Relaxed structures from a DFT study of interstitial S at the 90° Shockley partial in Si (Fd-3m)

They can include metastable forms and reference structures, such as a clean host or a free molecule. Learned potentials proposed many of the starting structures, and made any amorphous part.

The defect in the dipole's cell (SSi576, charge +2), relaxed in r2SCAN:
577
Lattice="18.8602 -18.9094 0.0129 21.0645 18.9094 -0.0214 0 0 15.3992" pbc="T T T"
Si 19.656 -16.151 0.019
Si 21.842 -15.352 0.019
Si 15.097 -12.973 0.007
Si 21.743 -12.997 0.012
Si 17.315 -12.191 0.012
Si 23.927 -12.172 0.009
Si 10.556 -9.857 0.009
Si 17.267 -9.827 0.009
Si 23.888 -9.833 0.004
Si 19.49 -9.05 0.008
Si 19.507 -6.69 0.008
Si 28.31 -5.986 -0.002
Si 8.258 -5.89 0.008
Si 15.066 -5.891 0.003
Si 21.733 -5.908 0.004
Si 28.289 -3.651 -0.003
Si 34.798 -3.596 -0.004
Si 15.157 -3.526 0.003
Si 21.821 -3.547 0.004
Si 30.49 -2.899 0.01
Si 3.686 -2.765 0.021
Si 17.428 -2.751 0.005
Si 17.726 -0.401 0.014
Si 1.105 0.397 0.038
Si 19.965 0.4 0.003
Si 27.075 2.644 -0.001
Si 20.257 2.749 0.008
Si 7.346 2.787 0
Si 34.07 2.763 -0.01
Si 13.743 2.899 0.015
Si 29.398 3.387 0.018
Si 22.511 3.539 0.011
Si 15.949 3.617 0.007
Si 36.278 3.575 -0.009
Si 29.399 5.801 0.01
Si 22.619 5.897 0.006
Si 16.012 5.953 0.005
Si 18.223 6.717 0.002
Si 24.868 6.663 0.011
Si 31.635 6.655 -0.007
Si 24.897 9.032 0.003
Si 18.246 9.063 0.001
Si 13.845 9.825 -0.001
Si 27.133 9.81 0.013
Si 20.455 9.851 -0.002
Si 13.827 12.158 0.001
Si 20.423 12.206 -0.005
Si 27.106 12.19 0
Si 16.011 12.968 -0.009
Si 22.634 12.99 -0.005
Si 22.542 15.348 -0.005
Si 18.105 16.145 -0.011
Si 3.365 -0.404 0.085
Si 7.634 0.424 0.072
Si 13.34 0.618 0.263
Si 11.131 0.618 1.256
Si 11.713 -3.427 1.805
Si 31.283 0.334 1.771
Si 10.579 2.87 1.759
Si 16.346 -16.134 1.943
Si 18.546 -15.342 1.945
Si 18.431 -12.988 1.938
Si 25.029 -12.961 1.921
Si 13.959 -12.198 1.937
Si 20.636 -12.206 1.936
Si 20.585 -9.855 1.931
Si 13.919 -9.823 1.927
Si 27.184 -9.818 1.901
Si 22.789 -9.07 1.932
Si 29.403 -9.089 1.917
Si 9.434 -9.049 1.939
Si 16.152 -9.038 1.938
Si 29.386 -6.765 1.921
Si 16.168 -6.669 1.94
Si 22.79 -6.73 1.93
Si 9.434 -6.643 1.928
Si 24.998 -5.977 1.921
Si 31.578 -5.982 1.927
Si 18.411 -5.898 1.936
Si 11.683 -5.826 1.867
Si 25.017 -3.647 1.922
Si 31.567 -3.637 1.947
Si 4.838 -3.544 1.949
Si 18.504 -3.537 1.941
Si 27.214 -2.95 1.943
Si 20.753 -2.751 1.932
Si 33.72 -2.801 1.926
Si 14.047 -2.7 1.907
Si 21.029 -0.401 1.92
Si 33.489 -0.449 1.882
Si 23.302 0.383 1.878
Si 37.733 0.416 1.923
Si 23.623 2.729 1.921
Si 30.667 2.656 1.905
Si 4.086 2.757 1.935
Si 16.962 2.762 1.934
Si 25.928 3.464 1.915
Si 32.89 3.53 1.918
Si 6.236 3.606 1.904
Si 19.189 3.551 1.932
Si 12.712 3.734 1.919
Si 26.001 5.844 1.92
Si 19.295 5.905 1.926
Si 32.797 5.898 1.919
Si 12.735 6.042 1.925
Si 28.269 6.586 1.944
Si 21.521 6.695 1.926
Si 8.347 6.768 1.858
Si 14.945 6.756 1.928
Si 28.279 9.001 1.931
Si 14.946 9.088 1.931
Si 21.556 9.055 1.923
Si 23.783 9.836 1.924
Si 17.148 9.857 1.922
Si 17.114 12.201 1.919
Si 23.758 12.202 1.922
Si 19.308 12.995 1.918
Si 25.982 12.997 1.924
Si 19.214 15.347 1.914
Si 21.402 16.143 1.916
Si 21.099 18.503 1.928
Si 7.058 -2.711 1.956
Si 27.576 -0.659 2.02
Si 14.52 -0.371 2.007
Si 4.492 0.411 2.004
Si 16.734 0.407 1.959
Si 6.801 -0.344 2.109
Si 29.715 -0.706 3.058
Si 11.231 -0.343 3.461
Si 9.473 3.685 3.695
Si 26.082 -9.085 3.837
Si 12.779 -9.031 3.846
Si 26.066 -6.76 3.849
Si 12.786 -6.632 3.824
Si 30.387 -2.884 3.82
Si 10.654 -2.651 3.753
Si 24.247 -0.427 3.842
Si 26.472 0.323 3.83
Si 34.448 0.428 3.82
Si 13.685 2.785 3.824
Si 34.059 2.771 3.848
Si 22.52 3.537 3.841
Si 15.99 5.917 3.849
Si 22.63 5.899 3.844
Si 9.454 6.011 3.761
Si 31.624 6.631 3.848
Si 18.206 6.695 3.848
Si 24.881 6.668 3.837
Si 11.645 6.78 3.845
Si 18.235 9.046 3.842
Si 24.914 9.045 3.84
Si 11.637 9.101 3.848
Si 20.445 9.838 3.846
Si 27.156 9.838 3.843
Si 20.414 12.195 3.842
Si 27.15 12.236 3.841
Si 16.011 12.981 3.842
Si 22.622 12.98 3.843
Si 22.523 15.337 3.841
Si 18.114 16.153 3.841
Si 19.662 -16.147 3.873
Si 21.846 -15.345 3.872
Si 15.098 -12.979 3.864
Si 21.74 -12.996 3.862
Si 17.317 -12.196 3.866
Si 23.931 -12.202 3.857
Si 10.548 -9.873 3.861
Si 23.882 -9.861 3.854
Si 17.27 -9.836 3.86
Si 19.491 -9.058 3.859
Si 19.507 -6.7 3.858
Si 28.284 -6.07 3.861
Si 15.047 -5.868 3.863
Si 21.728 -5.913 3.857
Si 8.321 -5.812 3.861
Si 28.259 -3.768 3.852
Si 21.813 -3.56 3.86
Si 34.809 -3.583 3.855
Si 15.114 -3.491 3.869
Si 8.309 -3.395 3.853
Si 3.66 -2.773 3.864
Si 24.036 -2.78 3.857
Si 17.404 -2.74 3.866
Si 3.346 -0.411 3.872
Si 17.702 -0.39 3.92
Si 36.688 -0.396 3.851
Si 1.116 0.403 3.854
Si 13.425 0.428 3.899
Si 19.969 0.399 3.872
Si 27.01 2.637 3.854
Si 20.266 2.749 3.853
Si 7.302 2.891 3.856
Si 29.4 3.258 3.877
Si 15.899 3.563 3.853
Si 36.274 3.572 3.851
Si 29.399 5.725 3.865
Si 13.84 9.866 3.85
Si 13.815 12.206 3.858
Si 7.71 0.601 4.124
Si 9.911 0.608 5.125
Si 29.587 -0.198 5.24
Si 10.451 2.852 5.626
Si 11.702 -3.436 5.738
Si 33.483 -0.436 5.747
Si 8.361 6.747 5.712
Si 16.338 -16.141 5.803
Si 18.541 -15.347 5.801
Si 18.431 -12.99 5.794
Si 25.029 -12.948 5.795
Si 13.952 -12.205 5.786
Si 20.637 -12.205 5.791
Si 20.588 -9.851 5.787
Si 13.913 -9.829 5.771
Si 27.194 -9.829 5.756
Si 9.429 -9.056 5.785
Si 22.795 -9.063 5.78
Si 29.401 -9.067 5.787
Si 16.149 -9.048 5.782
Si 9.43 -6.653 5.783
Si 16.168 -6.681 5.778
Si 22.8 -6.718 5.784
Si 29.391 -6.744 5.798
Si 25.012 -5.953 5.778
Si 18.41 -5.907 5.781
Si 31.562 -5.908 5.78
Si 11.675 -5.834 5.762
Si 4.822 -3.562 5.778
Si 25.057 -3.617 5.788
Si 18.505 -3.549 5.781
Si 31.526 -3.55 5.798
Si 27.28 -2.923 5.792
Si 20.749 -2.755 5.784
Si 33.704 -2.789 5.767
Si 7.028 -2.715 5.769
Si 14.007 -2.694 5.818
Si 27.391 -0.585 5.772
Si 21.019 -0.405 5.793
Si 4.327 0.403 5.825
Si 16.575 0.414 5.846
Si 23.247 0.401 5.78
Si 37.775 0.415 5.763
Si 23.596 2.743 5.772
Si 4.09 2.768 5.784
Si 16.949 2.757 5.781
Si 19.185 3.543 5.774
Si 25.884 3.501 5.758
Si 32.888 3.515 5.791
Si 6.245 3.627 5.801
Si 12.662 3.588 5.75
Si 12.706 5.934 5.754
Si 19.294 5.902 5.772
Si 25.982 5.868 5.765
Si 32.788 5.889 5.778
Si 28.25 6.606 5.763
Si 14.912 6.717 5.768
Si 21.524 6.686 5.769
Si 21.555 9.046 5.767
Si 28.27 9.009 5.761
Si 14.928 9.063 5.768
Si 17.14 9.83 5.763
Si 23.783 9.823 5.766
Si 17.115 12.173 5.756
Si 23.753 12.189 5.764
Si 19.307 12.986 5.765
Si 25.975 12.98 5.764
Si 19.221 15.341 5.763
Si 21.411 16.141 5.769
Si 21.155 18.509 5.773
Si 6.534 -0.379 5.882
Si 14.256 -0.332 5.946
Si 30.642 2.675 5.893
Si 31.39 0.431 6.416
Si 9.816 -0.375 7.309
Si 10.403 -2.684 7.595
Si 9.47 3.674 7.585
Si 9.446 5.996 7.636
Si 19.665 -16.15 7.725
Si 21.849 -15.348 7.722
Si 15.081 -12.993 7.717
Si 21.749 -12.991 7.714
Si 17.303 -12.201 7.717
Si 23.932 -12.163 7.711
Si 10.547 -9.868 7.714
Si 17.26 -9.837 7.712
Si 23.899 -9.822 7.707
Si 12.782 -9.054 7.697
Si 19.484 -9.055 7.711
Si 26.105 -9.042 7.682
Si 12.806 -6.668 7.674
Si 19.501 -6.696 7.711
Si 26.118 -6.702 7.699
Si 8.257 -5.891 7.705
Si 15.06 -5.896 7.705
Si 21.726 -5.91 7.709
Si 28.332 -5.937 7.718
Si 21.813 -3.554 7.712
Si 28.384 -3.591 7.743
Si 34.806 -3.633 7.675
Si 8.182 -3.516 7.697
Si 15.152 -3.529 7.704
Si 3.686 -2.768 7.72
Si 17.422 -2.753 7.706
Si 24.041 -2.764 7.71
Si 17.718 -0.403 7.715
Si 24.286 -0.411 7.704
Si 36.749 -0.411 7.686
Si 19.953 0.403 7.705
Si 26.531 0.376 7.703
Si 34.534 0.363 7.668
Si 26.976 2.706 7.689
Si 34.036 2.704 7.724
Si 7.347 2.786 7.7
Si 20.254 2.75 7.704
Si 13.747 2.898 7.712
Si 29.303 3.427 7.732
Si 22.508 3.541 7.702
Si 15.952 3.619 7.702
Si 36.246 3.554 7.71
Si 29.356 5.822 7.706
Si 22.619 5.898 7.699
Si 16.012 5.958 7.695
Si 31.607 6.638 7.699
Si 11.65 6.739 7.675
Si 18.226 6.717 7.697
Si 24.868 6.662 7.697
Si 24.896 9.03 7.695
Si 11.644 9.06 7.679
Si 18.245 9.064 7.693
Si 20.457 9.845 7.694
Si 27.135 9.8 7.694
Si 13.836 9.857 7.686
Si 13.807 12.2 7.691
Si 20.423 12.2 7.691
Si 27.107 12.182 7.69
Si 16.015 12.945 7.674
Si 22.635 12.984 7.693
Si 22.542 15.343 7.693
Si 18.107 16.134 7.682
Si 30.59 -2.811 7.818
Si 3.375 -0.406 7.792
Si 1.122 0.398 7.753
Si 7.633 0.423 7.772
Si 13.347 0.616 7.962
Si 31.193 -0.621 8.5
Si 11.136 0.616 8.953
Si 11.712 -3.424 9.504
Si 33.388 -0.617 9.455
Si 10.583 2.868 9.457
Si 16.345 -16.146 9.644
Si 18.544 -15.344 9.645
Si 18.433 -12.988 9.638
Si 25.03 -12.965 9.62
Si 13.903 -12.253 9.637
Si 20.639 -12.199 9.635
Si 13.892 -9.862 9.628
Si 20.595 -9.845 9.631
Si 27.184 -9.827 9.6
Si 16.13 -9.063 9.638
Si 29.401 -9.107 9.614
Si 9.429 -9.044 9.638
Si 22.802 -9.048 9.631
Si 29.394 -6.79 9.618
Si 16.155 -6.687 9.64
Si 22.817 -6.699 9.63
Si 9.432 -6.64 9.627
Si 18.398 -5.909 9.637
Si 25.03 -5.92 9.62
Si 11.681 -5.824 9.567
Si 4.837 -3.551 9.647
Si 25.104 -3.57 9.626
Si 18.492 -3.545 9.642
Si 33.761 -2.915 9.632
Si 20.738 -2.754 9.636
Si 14.046 -2.698 9.608
Si 20.982 -0.399 9.645
Si 27.534 -0.444 9.613
Si 23.228 0.403 9.628
Si 37.733 0.404 9.632
Si 23.595 2.744 9.631
Si 4.09 2.754 9.635
Si 16.966 2.765 9.632
Si 32.741 3.384 9.627
Si 25.887 3.505 9.637
Si 6.238 3.603 9.604
Si 19.195 3.552 9.636
Si 12.716 3.731 9.617
Si 32.727 5.801 9.618
Si 19.297 5.908 9.626
Si 25.98 5.874 9.63
Si 12.738 6.038 9.622
Si 28.245 6.625 9.647
Si 21.526 6.692 9.628
Si 8.346 6.761 9.557
Si 14.945 6.76 9.618
Si 28.267 9.023 9.629
Si 14.944 9.093 9.615
Si 21.557 9.052 9.623
Si 23.786 9.829 9.623
Si 17.151 9.852 9.619
Si 17.115 12.193 9.615
Si 23.758 12.196 9.621
Si 19.309 12.986 9.616
Si 25.983 12.989 9.62
Si 19.212 15.335 9.61
Si 21.401 16.136 9.614
Si 21.101 18.497 9.634
Si 31.586 -6.027 9.676
Si 31.585 -3.712 9.712
Si 27.317 -2.8 9.65
Si 7.057 -2.714 9.655
Si 14.524 -0.37 9.711
Si 4.496 0.408 9.711
Si 16.739 0.41 9.666
Si 30.378 2.664 9.704
Si 6.803 -0.346 9.811
Si 29.719 0.384 9.941
Si 11.231 -0.342 11.16
Si 34.313 0.35 11.436
Si 9.474 3.679 11.393
Si 26.082 -9.083 11.531
Si 12.776 -9.029 11.543
Si 26.073 -6.757 11.54
Si 12.786 -6.63 11.522
Si 28.287 -6.064 11.534
Si 28.302 -3.761 11.539
Si 24.042 -2.764 11.544
Si 10.654 -2.649 11.452
Si 24.269 -0.411 11.55
Si 36.608 -0.417 11.51
Si 26.491 0.366 11.524
Si 34.013 2.712 11.522
Si 13.686 2.787 11.524
Si 36.235 3.541 11.533
Si 15.991 5.919 11.544
Si 9.454 6.003 11.459
Si 31.611 6.638 11.546
Si 18.207 6.697 11.55
Si 11.645 6.768 11.543
Si 18.234 9.049 11.546
Si 11.638 9.086 11.544
Si 20.446 9.837 11.548
Si 20.413 12.192 11.543
Si 27.148 12.239 11.545
Si 22.622 12.976 11.544
Si 22.521 15.333 11.54
Si 18.118 16.142 11.54
Si 19.665 -16.151 11.568
Si 21.848 -15.347 11.568
Si 15.078 -13.005 11.554
Si 21.741 -12.997 11.559
Si 17.3 -12.21 11.559
Si 23.931 -12.201 11.554
Si 10.548 -9.868 11.557
Si 23.884 -9.86 11.551
Si 17.263 -9.847 11.556
Si 19.486 -9.061 11.555
Si 19.507 -6.702 11.554
Si 15.045 -5.868 11.562
Si 21.729 -5.909 11.552
Si 8.32 -5.809 11.561
Si 21.819 -3.554 11.551
Si 34.83 -3.625 11.576
Si 15.112 -3.49 11.57
Si 8.309 -3.394 11.553
Si 30.435 -2.891 11.609
Si 3.658 -2.779 11.563
Si 17.401 -2.738 11.568
Si 3.343 -0.416 11.575
Si 17.7 -0.387 11.636
Si 1.111 0.398 11.559
Si 13.426 0.429 11.601
Si 19.967 0.402 11.605
Si 26.979 2.692 11.58
Si 20.266 2.752 11.565
Si 7.303 2.887 11.555
Si 29.311 3.434 11.644
Si 22.521 3.54 11.566
Si 15.9 3.565 11.55
Si 29.359 5.828 11.6
Si 22.628 5.903 11.556
Si 24.878 6.673 11.561
Si 24.912 9.049 11.552
Si 13.851 9.822 11.559
Si 27.152 9.845 11.553
Si 13.838 12.145 11.574
Si 16.022 12.948 11.556
Si 7.712 0.597 11.825
Si 29.833 -0.652 12.045
Si 9.912 0.606 12.826
Si 27.691 -0.631 13.252
Si 10.451 2.851 13.327
Si 27.189 -9.839 13.45
Si 11.703 -3.434 13.437
Si 27.26 -2.914 13.434
Si 37.711 0.401 13.437
Si 8.359 6.739 13.408
Si 16.331 -16.147 13.479
Si 18.535 -15.353 13.488
Si 18.426 -12.995 13.486
Si 25.026 -12.952 13.492
Si 13.953 -12.202 13.477
Si 20.633 -12.209 13.485
Si 20.585 -9.854 13.482
Si 13.917 -9.826 13.465
Si 22.791 -9.067 13.474
Si 29.396 -9.081 13.478
Si 9.431 -9.048 13.484
Si 16.151 -9.045 13.478
Si 29.383 -6.762 13.476
Si 16.172 -6.679 13.475
Si 22.798 -6.721 13.476
Si 9.432 -6.648 13.482
Si 25.007 -5.955 13.464
Si 31.58 -5.998 13.501
Si 18.414 -5.904 13.478
Si 11.677 -5.831 13.46
Si 31.562 -3.663 13.484
Si 4.821 -3.563 13.48
Si 25.051 -3.62 13.466
Si 18.511 -3.545 13.478
Si 20.757 -2.751 13.478
Si 33.705 -2.806 13.474
Si 7.027 -2.716 13.469
Si 14.007 -2.692 13.518
Si 33.454 -0.451 13.451
Si 21.064 -0.404 13.511
Si 31.252 0.346 13.53
Si 4.327 0.401 13.523
Si 23.318 0.391 13.515
Si 23.613 2.74 13.497
Si 30.649 2.677 13.518
Si 4.088 2.765 13.482
Si 16.946 2.761 13.483
Si 19.182 3.546 13.482
Si 25.9 3.495 13.51
Si 32.88 3.519 13.467
Si 6.244 3.623 13.498
Si 12.661 3.587 13.451
Si 12.705 5.932 13.456
Si 19.291 5.905 13.476
Si 25.987 5.868 13.493
Si 32.793 5.891 13.464
Si 28.241 6.646 13.508
Si 14.916 6.7 13.473
Si 21.521 6.689 13.478
Si 14.938 9.038 13.478
Si 21.554 9.049 13.473
Si 28.265 9.036 13.486
Si 17.142 9.827 13.475
Si 23.781 9.827 13.475
Si 17.119 12.172 13.476
Si 23.751 12.192 13.468
Si 19.308 12.988 13.469
Si 25.974 12.981 13.469
Si 19.221 15.344 13.468
Si 21.41 16.142 13.47
Si 21.115 18.505 13.462
Si 6.534 -0.38 13.583
Si 14.251 -0.33 13.649
Si 16.568 0.418 13.552
Si 9.816 -0.375 15.009
Si 10.404 -2.684 15.296
Si 26.856 0.272 15.337
Si 9.468 3.675 15.285
Si 9.443 5.997 15.336
Si 26.096 -9.06 15.375
Si 12.792 -9.045 15.393
Si 12.811 -6.661 15.371
Si 26.092 -6.726 15.388
Si 8.183 -3.516 15.397
Si 24.053 -2.765 15.392
S 30.367 -0.58 15.354
Si 24.483 -0.43 15.389
Si 36.708 -0.401 15.387
Si 34.491 0.417 15.357
Si 11.646 6.742 15.376
Si 11.639 9.065 15.38
